Relaxed structures from a DFT study of TaCp(NH)(CO) adsorbed on N-terminated ε-TaN(10-11)

They can include metastable forms and reference structures, such as a clean host or a free molecule. Learned potentials proposed many of the starting structures, and made any amorphous part.

A slab (C6H6N49OTa49), relaxed in rev-vdW-DF2 with the first 56 atoms held:
111
Lattice="10.7408 0 0 0 10.4199 0 0 0 27.5" pbc="T T F"
N 3.712 1.023 6
N 9.083 3.628 6
N 3.712 6.233 6
N 9.083 8.838 6
Ta 5.541 0 6.553
Ta 0.17 2.605 6.553
Ta 5.541 5.21 6.553
Ta 0.17 7.815 6.553
Ta 2.224 0 6.961
N 7.594 0.559 6.961
Ta 7.594 2.605 6.961
N 2.224 3.164 6.961
Ta 2.224 5.21 6.961
N 7.594 5.769 6.961
Ta 7.594 7.815 6.961
N 2.224 8.374 6.961
Ta 9.648 0 7.369
Ta 4.277 2.605 7.369
Ta 9.648 5.21 7.369
Ta 4.277 7.815 7.369
N 0.735 1.023 7.922
N 6.106 3.628 7.922
N 0.735 6.233 7.922
N 6.106 8.838 7.922
N 5.292 1.023 8.447
N 10.662 3.628 8.447
N 5.292 6.233 8.447
N 10.662 8.838 8.447
Ta 7.12 0 9
Ta 1.75 2.605 9
Ta 7.12 5.21 9
Ta 1.75 7.815 9
Ta 3.803 0 9.408
N 9.174 0.559 9.408
Ta 9.174 2.605 9.408
N 3.803 3.164 9.408
Ta 3.803 5.21 9.408
N 9.174 5.769 9.408
Ta 9.174 7.815 9.408
N 3.803 8.374 9.408
Ta 0.486 0 9.816
Ta 5.857 2.605 9.816
Ta 0.486 5.21 9.816
Ta 5.857 7.815 9.816
N 2.315 1.023 10.369
N 7.685 3.628 10.369
N 2.315 6.233 10.369
N 7.685 8.838 10.369
N 6.872 1.023 10.894
N 1.501 3.628 10.894
N 6.872 6.233 10.894
N 1.501 8.838 10.894
Ta 8.7 0 11.447
Ta 3.33 2.605 11.447
Ta 8.7 5.21 11.447
Ta 3.33 7.815 11.447
Ta 0.015 7.813 11.842
N 0.016 0.564 11.86
Ta 0.018 2.603 11.858
N 5.382 3.158 11.857
Ta 5.383 5.199 11.864
N 0.014 5.769 11.858
N 5.379 8.363 11.858
Ta 5.397 10.405 11.865
Ta 2.083 0.012 12.277
Ta 7.427 2.607 12.268
Ta 2.064 5.219 12.261
Ta 7.436 7.801 12.257
N 9.265 3.633 12.796
N 3.882 6.241 12.803
N 9.268 8.837 12.788
N 3.923 1.018 12.851
N 8.431 1.004 13.319
N 3.038 3.598 13.318
N 8.421 6.215 13.317
N 3.042 8.819 13.348
Ta 10.338 0.032 13.937
Ta 4.952 2.611 13.947
Ta 10.344 5.24 13.941
Ta 4.963 7.788 13.936
Ta 6.957 10.328 14.227
N 1.621 0.626 14.302
N 6.987 3.205 14.327
Ta 6.876 5.225 14.265
N 1.59 5.846 14.266
Ta 1.473 7.831 14.26
N 6.998 8.327 14.325
Ta 1.491 2.63 14.351
Ta 9.093 2.644 14.592
Ta 3.669 5.176 14.637
Ta 9.091 7.848 14.591
Ta 3.669 10.339 14.694
N 5.53 0.919 15.198
N 10.684 3.614 15.183
N 5.363 6.144 15.161
N 10.73 8.809 15.164
C 3.879 3.16 15.819
O 2.68 3.847 15.911
N 3.356 0.276 16.762
Ta 4.735 1.615 16.862
H 2.721 10.141 17.335
H 7.284 3.296 17.452
H 7.489 0.649 17.982
C 6.585 2.701 18.039
C 6.687 1.307 18.311
C 5.381 3.182 18.627
H 5.017 4.205 18.586
C 5.551 0.929 19.081
C 4.747 2.085 19.276
H 5.324 10.345 19.432
H 3.795 2.118 19.8

A slab (C6H6N49OTa49), relaxed in rev-vdW-DF2 with the first 56 atoms held:
111
Lattice="10.7408 0 0 0 10.4199 0 0 0 27.5" pbc="T T F"
N 3.712 1.023 6
N 9.083 3.628 6
N 3.712 6.233 6
N 9.083 8.838 6
Ta 5.541 0 6.553
Ta 0.17 2.605 6.553
Ta 5.541 5.21 6.553
Ta 0.17 7.815 6.553
Ta 2.224 0 6.961
N 7.594 0.559 6.961
Ta 7.594 2.605 6.961
N 2.224 3.164 6.961
Ta 2.224 5.21 6.961
N 7.594 5.769 6.961
Ta 7.594 7.815 6.961
N 2.224 8.374 6.961
Ta 9.648 0 7.369
Ta 4.277 2.605 7.369
Ta 9.648 5.21 7.369
Ta 4.277 7.815 7.369
N 0.735 1.023 7.922
N 6.106 3.628 7.922
N 0.735 6.233 7.922
N 6.106 8.838 7.922
N 5.292 1.023 8.447
N 10.662 3.628 8.447
N 5.292 6.233 8.447
N 10.662 8.838 8.447
Ta 7.12 0 9
Ta 1.75 2.605 9
Ta 7.12 5.21 9
Ta 1.75 7.815 9
Ta 3.803 0 9.408
N 9.174 0.559 9.408
Ta 9.174 2.605 9.408
N 3.803 3.164 9.408
Ta 3.803 5.21 9.408
N 9.174 5.769 9.408
Ta 9.174 7.815 9.408
N 3.803 8.374 9.408
Ta 0.486 0 9.816
Ta 5.857 2.605 9.816
Ta 0.486 5.21 9.816
Ta 5.857 7.815 9.816
N 2.315 1.023 10.369
N 7.685 3.628 10.369
N 2.315 6.233 10.369
N 7.685 8.838 10.369
N 6.872 1.023 10.894
N 1.501 3.628 10.894
N 6.872 6.233 10.894
N 1.501 8.838 10.894
Ta 8.7 0 11.447
Ta 3.33 2.605 11.447
Ta 8.7 5.21 11.447
Ta 3.33 7.815 11.447
N 10.737 0.568 11.847
Ta 5.395 5.199 11.849
N 0.026 5.767 11.845
Ta 0.028 7.805 11.85
N 5.385 8.364 11.849
Ta 0.009 2.608 11.858
N 5.391 3.159 11.862
Ta 5.391 10.408 11.859
Ta 2.058 10.395 12.249
Ta 7.454 2.619 12.274
Ta 2.078 5.196 12.277
Ta 7.437 7.807 12.262
N 3.888 1.022 12.81
N 9.27 3.664 12.776
N 3.911 6.229 12.793
N 9.268 8.825 12.789
N 8.431 6.23 13.334
N 3.081 8.819 13.332
N 8.389 0.999 13.383
N 3.041 3.555 13.407
Ta 5.032 2.656 13.926
Ta 10.371 5.242 13.912
Ta 4.991 7.833 13.933
Ta 10.251 10.414 13.891
N 1.513 0.476 14.222
N 7.015 3.245 14.294
Ta 6.872 5.243 14.269
N 1.667 5.808 14.322
Ta 1.549 7.804 14.27
N 7.015 8.375 14.333
Ta 6.807 10.395 14.264
Ta 1.5 2.543 14.464
Ta 3.679 0.04 14.65
Ta 3.747 5.238 14.595
Ta 9.108 7.84 14.593
Ta 9.116 2.643 14.65
N 5.373 1.03 15.139
N 0.05 3.684 15.134
N 5.372 6.199 15.175
N 0.065 8.795 15.207
C 10.097 1.083 15.864
N 2.712 1.377 16.024
Ta 1.058 0.008 16.313
O 9.058 1.673 16.469
H 3.257 1.84 16.759
H 0.432 7.839 17.897
C 0.664 8.873 18.141
H 9.391 9.859 18.142
H 2.904 8.851 18.281
C 1.972 9.407 18.322
C 10.469 9.928 18.265
C 0.451 0.712 18.534
C 1.829 0.38 18.588
H 0.011 1.697 18.663
H 2.645 1.071 18.779

A slab (C6H6N49OTa49), relaxed in rev-vdW-DF2 with the first 56 atoms held:
111
Lattice="10.7408 0 0 0 10.4199 0 0 0 27.5" pbc="T T F"
N 3.712 1.023 6
N 9.083 3.628 6
N 3.712 6.233 6
N 9.083 8.838 6
Ta 5.541 0 6.553
Ta 0.17 2.605 6.553
Ta 5.541 5.21 6.553
Ta 0.17 7.815 6.553
Ta 2.224 0 6.961
N 7.594 0.559 6.961
Ta 7.594 2.605 6.961
N 2.224 3.164 6.961
Ta 2.224 5.21 6.961
N 7.594 5.769 6.961
Ta 7.594 7.815 6.961
N 2.224 8.374 6.961
Ta 9.648 0 7.369
Ta 4.277 2.605 7.369
Ta 9.648 5.21 7.369
Ta 4.277 7.815 7.369
N 0.735 1.023 7.922
N 6.106 3.628 7.922
N 0.735 6.233 7.922
N 6.106 8.838 7.922
N 5.292 1.023 8.447
N 10.662 3.628 8.447
N 5.292 6.233 8.447
N 10.662 8.838 8.447
Ta 7.12 0 9
Ta 1.75 2.605 9
Ta 7.12 5.21 9
Ta 1.75 7.815 9
Ta 3.803 0 9.408
N 9.174 0.559 9.408
Ta 9.174 2.605 9.408
N 3.803 3.164 9.408
Ta 3.803 5.21 9.408
N 9.174 5.769 9.408
Ta 9.174 7.815 9.408
N 3.803 8.374 9.408
Ta 0.486 0 9.816
Ta 5.857 2.605 9.816
Ta 0.486 5.21 9.816
Ta 5.857 7.815 9.816
N 2.315 1.023 10.369
N 7.685 3.628 10.369
N 2.315 6.233 10.369
N 7.685 8.838 10.369
N 6.872 1.023 10.894
N 1.501 3.628 10.894
N 6.872 6.233 10.894
N 1.501 8.838 10.894
Ta 8.7 0 11.447
Ta 3.33 2.605 11.447
Ta 8.7 5.21 11.447
Ta 3.33 7.815 11.447
Ta 0.021 2.588 11.845
N 5.39 3.153 11.841
Ta 5.401 5.192 11.843
N 0.005 5.762 11.846
N 5.374 8.374 11.849
N 0.022 0.549 11.863
Ta 0.018 7.806 11.86
Ta 5.383 10.414 11.869
Ta 2.083 0.011 12.277
Ta 7.444 2.589 12.256
Ta 2.058 5.204 12.262
Ta 7.434 7.804 12.293
N 3.886 1.056 12.777
N 9.275 3.62 12.787
N 3.902 6.213 12.787
N 9.262 8.844 12.808
N 8.405 0.975 13.345
N 3.045 3.618 13.327
N 8.444 6.214 13.37
N 3.043 8.81 13.38
Ta 10.382 0.004 13.935
Ta 4.977 2.63 13.905
Ta 10.348 5.201 13.926
Ta 4.904 7.792 13.909
Ta 6.92 5.141 14.23
Ta 6.838 0.001 14.29
N 1.628 0.627 14.299
Ta 1.494 2.618 14.268
N 7.017 3.149 14.302
N 1.629 5.75 14.338
Ta 1.475 7.767 14.259
N 6.928 8.354 14.341
Ta 9.098 2.626 14.588
Ta 3.718 5.22 14.584
Ta 3.758 0.013 14.653
Ta 9.074 7.844 14.743
N 5.414 1.068 15.123
N 10.736 3.572 15.169
N 5.448 6.144 15.184
N 0.041 8.788 15.156
C 4.692 8.86 15.888
O 3.586 9.409 16.422
Ta 6.251 7.581 16.479
N 8.244 8.006 16.568
H 8.823 8.022 17.411
H 5.331 4.922 17.791
H 3.523 6.951 17.756
C 5.501 5.945 18.12
C 4.554 7.002 18.098
C 6.733 6.468 18.593
C 5.202 8.186 18.569
H 4.737 9.164 18.648
H 7.662 5.913 18.695
C 6.538 7.848 18.888
H 7.297 8.541 19.242

A slab (C6H6N49OTa49), relaxed in rev-vdW-DF2 with the first 56 atoms held:
111
Lattice="10.7408 0 0 0 10.4199 0 0 0 27.5" pbc="T T F"
N 3.712 1.023 6
N 9.083 3.628 6
N 3.712 6.233 6
N 9.083 8.838 6
Ta 5.541 0 6.553
Ta 0.17 2.605 6.553
Ta 5.541 5.21 6.553
Ta 0.17 7.815 6.553
Ta 2.224 0 6.961
N 7.594 0.559 6.961
Ta 7.594 2.605 6.961
N 2.224 3.164 6.961
Ta 2.224 5.21 6.961
N 7.594 5.769 6.961
Ta 7.594 7.815 6.961
N 2.224 8.374 6.961
Ta 9.648 0 7.369
Ta 4.277 2.605 7.369
Ta 9.648 5.21 7.369
Ta 4.277 7.815 7.369
N 0.735 1.023 7.922
N 6.106 3.628 7.922
N 0.735 6.233 7.922
N 6.106 8.838 7.922
N 5.292 1.023 8.447
N 10.662 3.628 8.447
N 5.292 6.233 8.447
N 10.662 8.838 8.447
Ta 7.12 0 9
Ta 1.75 2.605 9
Ta 7.12 5.21 9
Ta 1.75 7.815 9
Ta 3.803 0 9.408
N 9.174 0.559 9.408
Ta 9.174 2.605 9.408
N 3.803 3.164 9.408
Ta 3.803 5.21 9.408
N 9.174 5.769 9.408
Ta 9.174 7.815 9.408
N 3.803 8.374 9.408
Ta 0.486 0 9.816
Ta 5.857 2.605 9.816
Ta 0.486 5.21 9.816
Ta 5.857 7.815 9.816
N 2.315 1.023 10.369
N 7.685 3.628 10.369
N 2.315 6.233 10.369
N 7.685 8.838 10.369
N 6.872 1.023 10.894
N 1.501 3.628 10.894
N 6.872 6.233 10.894
N 1.501 8.838 10.894
Ta 8.7 0 11.447
Ta 3.33 2.605 11.447
Ta 8.7 5.21 11.447
Ta 3.33 7.815 11.447
Ta 0.021 2.588 11.845
N 5.39 3.153 11.841
Ta 5.401 5.193 11.843
N 0.005 5.762 11.846
N 5.374 8.374 11.849
N 0.022 0.549 11.863
Ta 0.018 7.806 11.86
Ta 5.383 10.414 11.869
Ta 2.083 0.011 12.277
Ta 7.444 2.589 12.256
Ta 2.058 5.204 12.262
Ta 7.434 7.804 12.293
N 3.886 1.056 12.777
N 9.275 3.619 12.787
N 3.902 6.213 12.788
N 9.262 8.844 12.808
N 8.405 0.975 13.345
N 3.045 3.618 13.327
N 8.444 6.214 13.37
N 3.043 8.811 13.38
Ta 10.382 0.004 13.935
Ta 4.977 2.631 13.904
Ta 10.349 5.201 13.926
Ta 4.904 7.793 13.909
Ta 6.919 5.141 14.23
Ta 6.837 0.001 14.291
N 1.628 0.627 14.299
Ta 1.494 2.619 14.268
N 7.018 3.15 14.302
N 1.63 5.75 14.338
Ta 1.475 7.766 14.258
N 6.929 8.354 14.342
Ta 9.098 2.626 14.588
Ta 3.718 5.22 14.584
Ta 3.758 0.014 14.653
Ta 9.076 7.843 14.742
N 5.414 1.069 15.122
N 10.736 3.572 15.169
N 5.447 6.144 15.185
N 0.043 8.788 15.155
C 4.697 8.864 15.889
O 3.595 9.416 16.427
Ta 6.254 7.582 16.479
N 8.247 8.001 16.567
H 8.828 8.007 17.41
H 5.239 4.952 17.786
H 3.512 7.051 17.776
C 5.451 5.966 18.118
C 4.547 7.059 18.109
C 6.708 6.437 18.581
C 5.245 8.214 18.58
H 7.616 5.845 18.672
H 4.822 9.21 18.668
C 6.569 7.822 18.886
H 7.357 8.482 19.238

A slab (C6H6N49OTa49), relaxed in rev-vdW-DF2 with the first 56 atoms held:
111
Lattice="10.7408 0 0 0 10.4199 0 0 0 27.5" pbc="T T F"
N 3.712 1.023 6
N 9.083 3.628 6
N 3.712 6.233 6
N 9.083 8.838 6
Ta 5.541 0 6.553
Ta 0.17 2.605 6.553
Ta 5.541 5.21 6.553
Ta 0.17 7.815 6.553
Ta 2.224 0 6.961
N 7.594 0.559 6.961
Ta 7.594 2.605 6.961
N 2.224 3.164 6.961
Ta 2.224 5.21 6.961
N 7.594 5.769 6.961
Ta 7.594 7.815 6.961
N 2.224 8.374 6.961
Ta 9.648 0 7.369
Ta 4.277 2.605 7.369
Ta 9.648 5.21 7.369
Ta 4.277 7.815 7.369
N 0.735 1.023 7.922
N 6.106 3.628 7.922
N 0.735 6.233 7.922
N 6.106 8.838 7.922
N 5.292 1.023 8.447
N 10.662 3.628 8.447
N 5.292 6.233 8.447
N 10.662 8.838 8.447
Ta 7.12 0 9
Ta 1.75 2.605 9
Ta 7.12 5.21 9
Ta 1.75 7.815 9
Ta 3.803 0 9.408
N 9.174 0.559 9.408
Ta 9.174 2.605 9.408
N 3.803 3.164 9.408
Ta 3.803 5.21 9.408
N 9.174 5.769 9.408
Ta 9.174 7.815 9.408
N 3.803 8.374 9.408
Ta 0.486 0 9.816
Ta 5.857 2.605 9.816
Ta 0.486 5.21 9.816
Ta 5.857 7.815 9.816
N 2.315 1.023 10.369
N 7.685 3.628 10.369
N 2.315 6.233 10.369
N 7.685 8.838 10.369
N 6.872 1.023 10.894
N 1.501 3.628 10.894
N 6.872 6.233 10.894
N 1.501 8.838 10.894
Ta 8.7 0 11.447
Ta 3.33 2.605 11.447
Ta 8.7 5.21 11.447
Ta 3.33 7.815 11.447
N 5.381 3.163 11.848
Ta 0.016 7.81 11.841
N 0.016 0.563 11.858
Ta 0.017 2.602 11.854
Ta 5.381 5.201 11.865
N 0.016 5.767 11.859
N 5.378 8.361 11.856
Ta 5.397 10.403 11.862
Ta 2.083 0.011 12.276
Ta 7.424 2.609 12.27
Ta 2.069 5.216 12.266
Ta 7.435 7.801 12.257
N 3.923 1.015 12.836
N 9.264 3.631 12.794
N 3.883 6.237 12.808
N 9.27 8.836 12.788
N 8.43 1.004 13.316
N 3.045 3.59 13.328
N 8.418 6.214 13.317
N 3.045 8.822 13.357
Ta 10.337 0.028 13.935
Ta 4.958 2.593 13.937
Ta 10.344 5.238 13.941
Ta 4.962 7.785 13.934
Ta 6.955 10.327 14.223
N 1.618 0.625 14.298
Ta 1.488 2.626 14.346
N 6.99 3.209 14.332
Ta 6.871 5.23 14.268
N 1.585 5.843 14.269
Ta 1.475 7.827 14.255
N 6.999 8.327 14.325
Ta 9.091 2.643 14.591
Ta 9.091 7.847 14.592
Ta 3.657 5.167 14.669
Ta 3.673 10.372 14.701
N 5.533 0.926 15.188
N 10.68 3.615 15.183
N 5.365 6.159 15.155
N 10.734 8.802 15.163
C 3.997 3.31 15.859
O 2.667 3.785 15.888
N 3.356 0.394 16.745
Ta 4.776 1.698 16.845
H 2.68 10.318 17.326
H 7.252 3.486 17.475
H 7.72 0.823 17.61
C 6.657 2.754 18.021
C 6.897 1.353 18.088
C 5.472 3.036 18.755
C 5.871 0.766 18.875
H 5.023 4.016 18.889
H 5.757 10.126 19.087
C 4.983 1.802 19.278
H 4.086 1.674 19.879
